Relaxed crystal structures

Bi3NiO6 (P63/mcm), relaxed in r2SCAN+U+rVV10:
{"group": "P6_3/mcm", "cell": {"a": 5.709, "c": 11.365}, "sites": [["Bi", "2a", 0, 0, 0.25], ["Bi", "4d", "1/3", "2/3", 0], ["Ni", "2b", 0, 0, 0], ["O", "12k", 0.2969, 0, 0.105]]}

Bi3NiO6 (P-1), relaxed in r2SCAN+U+rVV10:
{"group": "P-1", "cell": {"a": 8.456, "b": 9.167, "c": 9.372, "alpha": 106.68, "beta": 109.77, "gamma": 107.4}, "sites": [["Bi", "2i", 0.0284, 0.2959, 0.7553], ["Bi", "2i", 0.2168, 0.9754, 0.6983], ["Bi", "2i", 0.2346, 0.4316, 0.2091], ["Bi", "2i", 0.2532, 0.7493, 0.9602], ["Bi", "2i", 0.3069, 0.2833, 0.5489], ["Bi", "2i", 0.4542, 0.1787, 0.2482], ["Ni", "1a", 0, 0, 0], ["Ni", "1e", 0.5, 0.5, 0], ["Ni", "1f", 0.5, 0, 0.5], ["Ni", "1g", 0, 0.5, 0.5], ["O", "2i", 0.0024, 0.524, 0.7272], ["O", "2i", 0.0152, 0.7731, 0.0082], ["O", "2i", 0.0396, 0.288, 0.5107], ["O", "2i", 0.1968, 0.1757, 0.2467], ["O", "2i", 0.217, 0.0137, 0.4753], ["O", "2i", 0.2593, 0.5162, 0.0141], ["O", "2i", 0.2672, 0.0223, 0.9912], ["O", "2i", 0.2693, 0.7487, 0.7081], ["O", "2i", 0.2996, 0.2854, 0.7898], ["O", "2i", 0.4405, 0.7655, 0.4938], ["O", "2i", 0.478, 0.9489, 0.2573], ["O", "2i", 0.4789, 0.3848, 0.1848]]}

Bi3NiO6 (P21/c), relaxed in r2SCAN+U+rVV10:
{"group": "P2_1/c", "cell": {"a": 5.507, "b": 6.08, "c": 9.742, "beta": 124.21}, "sites": [["Bi", "2a", 0, 0, 0], ["Bi", "4e", 0.2271, 0.0463, 0.7395], ["Ni", "2d", 0.5, 0, 0.5], ["O", "4e", 0.1285, 0.1707, 0.4545], ["O", "4e", 0.2722, 0.6985, 0.4355], ["O", "4e", 0.3935, 0.0484, 0.264]]}

Bi3NiO6 (P-1), relaxed in r2SCAN+U+rVV10:
{"group": "P-1", "cell": {"a": 5.476, "b": 9.264, "c": 12.144, "alpha": 85.84, "beta": 97.46, "gamma": 89.52}, "sites": [["Bi", "2i", 0.3096, 0.6234, 0.277], ["Bi", "2i", 0.7999, 0.9172, 0.2578], ["Bi", "2i", 0.2676, 0.2225, 0.1814], ["Bi", "2i", 0.763, 0.5579, 0.0855], ["Bi", "2i", 0.287, 0.8422, 0.0129], ["Bi", "2i", 0.7626, 0.253, 0.4741], ["Ni", "2i", 0.7455, 0.9184, 0.5125], ["Ni", "2i", 0.7429, 0.5844, 0.4988], ["O", "2i", 0.0729, 0.7933, 0.1982], ["O", "2i", 0.5499, 0.7364, 0.1565], ["O", "2i", -0.0634, 0.1065, 0.1751], ["O", "2i", 0.4068, 0.0742, 0.0781], ["O", "2i", 0.0465, 0.3512, 0.0475], ["O", "2i", 0.5308, 0.3659, 0.047], ["O", "2i", 0.0899, 0.2618, 0.4045], ["O", "2i", 0.0437, 0.9203, 0.4187], ["O", "2i", 0.0628, 0.5959, 0.416], ["O", "2i", 0.5616, 0.0831, 0.4077], ["O", "2i", 0.5543, 0.4341, 0.4039], ["O", "2i", 0.5133, 0.7434, 0.4052]]}

Bi3NiO6 (P-1), relaxed in r2SCAN+U+rVV10:
{"group": "P-1", "cell": {"a": 5.449, "b": 11.838, "c": 14.193, "alpha": 97.8, "beta": 101.01, "gamma": 94.41}, "sites": [["Bi", "1a", 0, 0, 0], ["Bi", "1c", 0, 0.5, 0], ["Bi", "2i", 0.0007, 0.2583, 0.1523], ["Bi", "2i", 0.1725, 0.723, 0.2327], ["Bi", "2i", 0.2071, 0.2474, 0.5638], ["Bi", "2i", 0.2095, 0.5028, 0.4148], ["Bi", "2i", 0.3243, 0.0081, 0.6718], ["Bi", "2i", 0.3835, 0.4809, 0.7944], ["Bi", "2i", 0.4368, 0.7316, 0.6478], ["Bi", "2i", 0.4406, 0.2713, 0.9655], ["Ni", "2i", 0.1144, 0.9962, 0.2216], ["Ni", "2i", 0.2212, 0.9934, 0.4444], ["Ni", "2i", 0.443, 0.9981, 0.8892], ["O", "2i", 0.0015, 0.4046, 0.6873], ["O", "2i", 0.0126, 0.1037, 0.675], ["O", "2i", 0.0895, 0.9102, 0.5466], ["O", "2i", 0.1334, 0.5849, 0.5681], ["O", "2i", 0.1344, 0.0964, 0.9019], ["O", "2i", 0.1935, 0.9131, 0.7686], ["O", "2i", 0.1947, 0.3749, 0.8758], ["O", "2i", 0.2105, 0.3364, 0.0629], ["O", "2i", 0.2385, 0.0982, 0.1266], ["O", "2i", 0.2552, 0.3549, 0.2842], ["O", "2i", 0.2628, 0.6141, 0.9143], ["O", "2i", 0.3102, 0.9067, 0.9859], ["O", "2i", 0.3137, 0.605, 0.1247], ["O", "2i", 0.3592, 0.0846, 0.3465], ["O", "2i", 0.4198, 0.9043, 0.2051], ["O", "2i", 0.4419, 0.1014, 0.5648], ["O", "2i", 0.4423, 0.3211, 0.4795], ["O", "2i", 0.479, 0.3296, 0.6881]]}

Bi3NiO6 (P1), relaxed in r2SCAN+U+rVV10:
{"group": "P1", "cell": {"a": 5.448, "b": 12.8, "c": 14.214, "alpha": 65.53, "beta": 100.89, "gamma": 95.41}, "sites": [["Bi", "1a", 0.369, 0.271, 0.821], ["Bi", "1a", 0.9549, 0.2518, 0.0219], ["Bi", "1a", 0.5228, 0.276, 0.2197], ["Bi", "1a", 0.139, 0.2604, 0.4308], ["Bi", "1a", 0.7779, 0.2764, 0.6276], ["Bi", "1a", 0.5249, 0.7176, 0.0348], ["Bi", "1a", 0.1319, 0.7448, 0.2267], ["Bi", "1a", 0.7868, 0.7263, 0.4456], ["Bi", "1a", 0.372, 0.7468, 0.6301], ["Bi", "1a", 0.9325, 0.7483, 0.8314], ["Bi", "1a", 0.8359, 0.5066, 0.7384], ["Bi", "1a", 0.3976, 0.518, 0.9047], ["Bi", "1a", 0.0394, 0.5197, 0.1254], ["Bi", "1a", 0.638, 0.492, 0.3419], ["Bi", "1a", 0.2864, 0.483, 0.5448], ["Bi", "1a", -0.0174, -0.0045, -0.012], ["Bi", "1a", 0.6529, 0.0008, 0.3239], ["Bi", "1a", 0.315, 0.0083, 0.6553], ["Ni", "1a", 0.5381, -0.0022, 0.1053], ["Ni", "1a", 0.0961, 0.0016, 0.2148], ["Ni", "1a", 0.2054, 0.0062, 0.4324], ["Ni", "1a", 0.7628, 0.0087, 0.5408], ["Ni", "1a", 0.8677, 0.0088, 0.7638], ["Ni", "1a", 0.4296, -0.0018, 0.8814], ["O", "1a", 0.091, 0.3186, 0.8817], ["O", "1a", 0.6192, 0.3929, 0.8784], ["O", "1a", 0.2571, 0.3453, 0.083], ["O", "1a", 0.8569, 0.4307, 0.2735], ["O", "1a", 0.3605, 0.3425, 0.3044], ["O", "1a", 0.9197, 0.3975, 0.4863], ["O", "1a", 0.4185, 0.3295, 0.5205], ["O", "1a", 0.1249, 0.3906, 0.68], ["O", "1a", 0.6066, 0.3894, 0.6771], ["O", "1a", 0.9129, 0.6749, 0.1267], ["O", "1a", 0.3951, 0.6074, 0.179], ["O", "1a", -0.1105, 0.6505, 0.3428], ["O", "1a", 0.6037, 0.6191, 0.593], ["O", "1a", 0.1024, 0.6564, 0.5512], ["O", "1a", 0.6254, 0.6231, 0.7857], ["O", "1a", 0.1411, 0.6828, 0.757], ["O", "1a", 0.6624, 0.5711, 1.0098], ["O", "1a", 0.1762, 0.639, 0.9696], ["O", "1a", 0.66, 0.0876, 0.9655], ["O", "1a", 0.1894, 0.0976, 0.0672], ["O", "1a", 0.769, 0.0876, 0.1784], ["O", "1a", 0.3263, 0.1074, 0.2833], ["O", "1a", 0.8764, 0.0991, 0.396], ["O", "1a", 0.4096, 0.1087, 0.5022], ["O", "1a", 0.9843, 0.1028, 0.6149], ["O", "1a", 0.5401, 0.0962, 0.7372], ["O", "1a", 0.1061, 0.0925, 0.8444], ["O", "1a", 0.3159, 0.9038, 0.0327], ["O", "1a", 0.7526, 0.9095, 0.9072], ["O", "1a", 0.1924, 0.9098, 0.8015], ["O", "1a", 0.6464, 0.9188, 0.6827], ["O", "1a", 0.0957, 0.9141, 0.5756], ["O", "1a", 0.5342, 0.9145, 0.469], ["O", "1a", -0.0118, 0.9033, 0.3635], ["O", "1a", 0.4154, 0.9125, 0.2456], ["O", "1a", 0.8909, 0.8946, 0.145]]}

Bi3NiO6 (P1), relaxed in r2SCAN+U+rVV10:
{"group": "P1", "cell": {"a": 5.441, "b": 12.953, "c": 14.18, "alpha": 67.34, "beta": 101.09, "gamma": 94.82}, "sites": [["Bi", "1a", 0.369, 0.271, 0.821], ["Bi", "1a", 0.9485, 0.2593, 0.0233], ["Bi", "1a", 0.5178, 0.3103, 0.1997], ["Bi", "1a", 0.164, 0.2747, 0.4194], ["Bi", "1a", 0.7723, 0.3044, 0.6104], ["Bi", "1a", 0.9781, 0.785, 0.8282], ["Bi", "1a", 0.3703, 0.767, 0.6334], ["Bi", "1a", 0.7843, 0.7603, 0.4415], ["Bi", "1a", 0.1714, 0.7419, 0.2477], ["Bi", "1a", 0.5621, 0.7676, 0.0406], ["Bi", "1a", 0.8843, 0.4868, 0.7641], ["Bi", "1a", 0.4648, 0.5457, 0.8982], ["Bi", "1a", 0.025, 0.5515, 0.0942], ["Bi", "1a", 0.6509, 0.5437, 0.3124], ["Bi", "1a", 0.2606, 0.4978, 0.538], ["Bi", "1a", 0.0094, 0.0104, -0.0121], ["Bi", "1a", 0.6551, 0.0272, 0.3161], ["Bi", "1a", 0.3373, 0.0372, 0.6488], ["Ni", "1a", 0.5679, 0.0103, 0.1025], ["Ni", "1a", 0.1122, 0.0083, 0.2126], ["Ni", "1a", 0.2195, 0.0169, 0.4296], ["Ni", "1a", 0.7883, 0.0263, 0.537], ["Ni", "1a", 0.8909, 0.0398, 0.7551], ["Ni", "1a", 0.4603, 0.0203, 0.8749], ["O", "1a", 0.1242, 0.3335, 0.888], ["O", "1a", 0.7059, 0.4145, 0.901], ["O", "1a", 0.1893, 0.357, 0.0931], ["O", "1a", 0.6609, 0.4713, 0.1232], ["O", "1a", 0.3801, 0.364, 0.3025], ["O", "1a", 0.8838, 0.4526, 0.4859], ["O", "1a", 0.3787, 0.3525, 0.5186], ["O", "1a", 0.1245, 0.368, 0.6854], ["O", "1a", 0.6327, 0.4003, 0.6872], ["O", "1a", 0.2146, 0.7078, 0.7704], ["O", "1a", 0.5754, 0.6037, 0.7458], ["O", "1a", 0.0877, 0.6859, 0.5583], ["O", "1a", 0.3514, 0.5856, 0.3716], ["O", "1a", 0.8641, 0.6839, 0.345], ["O", "1a", 0.4183, 0.6718, 0.1761], ["O", "1a", 0.9111, 0.6543, 0.1662], ["O", "1a", 0.226, 0.7071, 0.9698], ["O", "1a", 0.7666, 0.6366, -0.0523], ["O", "1a", 0.6821, 0.102, 0.9604], ["O", "1a", 0.22, 0.1062, 0.068], ["O", "1a", 0.7921, 0.0989, 0.1773], ["O", "1a", 0.3114, 0.1067, 0.2862], ["O", "1a", 0.903, 0.1097, 0.3986], ["O", "1a", 0.4156, 0.1351, 0.4939], ["O", "1a", 1.0044, 0.1251, 0.6095], ["O", "1a", 0.5602, 0.1234, 0.7347], ["O", "1a", 0.1339, 0.1147, 0.8442], ["O", "1a", 0.352, 0.9234, 0.0192], ["O", "1a", 0.7901, 0.9344, 0.8934], ["O", "1a", 0.2169, 0.9418, 0.7927], ["O", "1a", 0.6656, 0.9516, 0.6739], ["O", "1a", 0.1262, 0.9314, 0.5774], ["O", "1a", 0.5575, 0.9367, 0.4645], ["O", "1a", -0.0192, 0.9113, 0.3634], ["O", "1a", 0.4454, 0.925, 0.2434], ["O", "1a", 0.8928, 0.914, 0.1298]]}

Bi3NiO6 (P-1), relaxed in r2SCAN+U+rVV10:
{"group": "P-1", "cell": {"a": 5.462, "b": 8.724, "c": 13.044, "alpha": 111.38, "beta": 88.23, "gamma": 85.68}, "sites": [["Ni", "2i", 0.2442, 0.0292, 0.0624], ["Ni", "2i", 0.2122, 0.1387, 0.3221], ["Bi", "2i", 0.7263, 0.0933, 0.1975], ["Bi", "2i", 0.7726, 0.3474, -0.0174], ["Bi", "2i", 0.2662, 0.4336, 0.2171], ["Bi", "2i", 0.7434, 0.5451, 0.4449], ["Bi", "2i", 0.2818, 0.2725, 0.7672], ["Bi", "2i", 0.7389, 0.1205, 0.5068], ["O", "2i", 0.5585, 0.1619, 0.072], ["O", "2i", 0.0574, 0.2079, 0.198], ["O", "2i", 0.5117, 0.2878, 0.3231], ["O", "2i", -0.0123, 0.3351, 0.4401], ["O", "2i", 0.0761, 0.0947, 0.9411], ["O", "2i", 0.5788, 0.0455, 0.8089], ["O", "2i", 0.1001, 0.9877, 0.6835], ["O", "2i", 0.6294, 0.9015, 0.5448], ["O", "2i", 1.0268, 0.504, 0.101], ["O", "2i", 0.5254, 0.5454, 0.1085], ["O", "2i", 0.9407, 0.5876, 0.3207], ["O", "2i", 0.4352, 0.6895, 0.338]]}

Bi3NiO6 (P-1), relaxed in r2SCAN+U+rVV10:
{"group": "P-1", "cell": {"a": 5.449, "b": 7.58, "c": 13.743, "alpha": 80.73, "beta": 89.06, "gamma": 88.87}, "sites": [["Bi", "2i", 0.224, 0.4034, 0.3983], ["Bi", "2i", 0.2293, 0.8664, 0.463], ["Bi", "2i", 0.2496, 0.1919, 0.7039], ["Bi", "2i", 0.2553, 0.4267, 0.9073], ["Bi", "2i", 0.2522, 0.1661, 0.2061], ["Bi", "2i", 0.2608, 0.8936, 0.9544], ["Ni", "2i", 0.2557, 0.6937, 0.7143], ["Ni", "2i", 0.2525, 0.6863, 0.1974], ["O", "2i", 0.0561, 0.928, 0.7131], ["O", "2i", 0.0813, 0.1927, 0.849], ["O", "2i", 0.0954, 0.2149, 0.0644], ["O", "2i", 0.0956, 0.4164, 0.2398], ["O", "2i", 0.1249, 0.7044, 0.3385], ["O", "2i", 0.1553, 0.129, 0.5194], ["O", "2i", 0.1654, 0.6354, 0.5798], ["O", "2i", 0.3718, 0.6565, 0.059], ["O", "2i", 0.3977, 0.7268, 0.8523], ["O", "2i", 0.4152, 0.4418, 0.758], ["O", "2i", 0.4226, 0.9332, 0.1759], ["O", "2i", 0.4357, 0.1757, 0.339]]}

La2BiNiO6 (P-1), relaxed in r2SCAN+U+rVV10:
{"group": "P-1", "cell": {"a": 5.723, "b": 5.952, "c": 8.159, "alpha": 90.44, "beta": 89.68, "gamma": 89.78}, "sites": [["Bi", "1a", 0, 0, 0], ["Bi", "1h", 0.5, 0.5, 0.5], ["La", "2i", 0.0086, 0.4461, 0.2573], ["La", "2i", 0.4801, 0.9407, 0.2567], ["Ni", "1b", 0, 0, 0.5], ["Ni", "1e", 0.5, 0.5, 0], ["O", "2i", 0.1113, 0.9612, 0.7544], ["O", "2i", 0.1642, 0.7012, 0.4484], ["O", "2i", 0.2001, 0.7098, 0.0608], ["O", "2i", 0.2921, 0.2031, 0.0634], ["O", "2i", 0.2992, 0.1709, 0.4497], ["O", "2i", 0.3887, 0.4569, 0.7719]]}

La2BiNiO6 (P-1), relaxed in r2SCAN+U+rVV10:
{"group": "P-1", "cell": {"a": 5.618, "b": 5.931, "c": 8.393, "alpha": 91.2, "beta": 89.51, "gamma": 89.65}, "sites": [["Bi", "1a", 0, 0, 0], ["Bi", "1e", 0.5, 0.5, 0], ["La", "2i", 0.0117, 0.4406, 0.7107], ["La", "2i", 0.4779, 0.9343, 0.7108], ["Ni", "1b", 0, 0, 0.5], ["Ni", "1h", 0.5, 0.5, 0.5], ["O", "2i", 0.115, 0.9584, 0.2409], ["O", "2i", 0.1745, 0.7063, 0.9191], ["O", "2i", 0.1954, 0.7044, 0.5392], ["O", "2i", 0.2953, 0.1831, 0.9247], ["O", "2i", 0.2946, 0.1969, 0.5417], ["O", "2i", 0.398, 0.4612, 0.2647]]}
